Relaxed structures from a DFT study of gaseous Ta(NtBu)Br3; name: tribromo(tert-butylimido)tantalum

They can include metastable forms and fragments. An ion may have rearranged or come apart. Learned potentials proposed many of the starting structures.

The neutral form of Ta(NtBu)Br3 (3 Br, 4 C, 9 H, 1 N and 1 Ta atoms, singlet), relaxed in ωB97X-D3(BJ):
18
pbc="F F F"
Ta -0.681 -2.476 -0.663
C 0.165 1.331 -1.15
C 0.135 0.49 0.133
C 1.521 0.444 0.788
C -0.915 1.028 1.113
N -0.236 -0.861 -0.226
H 0.893 0.917 -1.865
H 0.45 2.369 -0.92
H -0.825 1.337 -1.63
H 1.502 -0.191 1.687
H 2.265 0.032 0.089
H 1.839 1.457 1.082
H -0.671 2.061 1.407
H -1.914 1.022 0.65
H -0.951 0.404 2.02
Br 1.045 -3.938 0.244
Br -0.758 -2.537 -3.098
Br -2.864 -2.889 0.34

The cation of Ta(NtBu)Br3 (3 Br, 4 C, 9 H, 1 N and 1 Ta atoms, charge +1, doublet), relaxed in ωB97X-D3(BJ):
18
pbc="F F F"
Ta 0.035 -2.521 -0.995
C -0.037 1.549 -0.975
C -0.074 0.509 0.155
C 1.278 0.563 0.972
C -1.263 0.692 1.11
N -0.049 -0.791 -0.364
H 0.831 1.389 -1.631
H 0.029 2.557 -0.541
H -0.956 1.49 -1.576
H 1.28 -0.185 1.776
H 2.142 0.416 0.311
H 1.319 1.572 1.41
H -1.211 1.689 1.572
H -2.21 0.618 0.556
H -1.253 -0.068 1.905
Br -1.804 -3.706 -0.064
Br 2.128 -3.343 -0.262
Br -0.184 -2.43 -3.359

The anion of Ta(NtBu)Br3 (3 Br, 4 C, 9 H, 1 N and 1 Ta atoms, charge -1, doublet), relaxed in ωB97X-D3(BJ):
18
pbc="F F F"
Ta -2.525 0.631 0.517
C 0.528 -0.901 -1.367
C 0.515 -0.177 -0.011
C 1.3 1.141 -0.112
C 1.135 -1.077 1.071
N -0.843 0.12 0.343
H 0.065 -0.265 -2.136
H -0.059 -1.831 -1.304
H 1.558 -1.15 -1.678
H 1.279 1.667 0.855
H 2.351 0.96 -0.397
H 0.832 1.799 -0.86
H 0.563 -2.015 1.156
H 1.102 -0.57 2.049
H 2.185 -1.322 0.834
Br -2.669 3.092 -0.121
Br -3.519 -0.026 2.733
Br -3.799 -0.076 -1.572
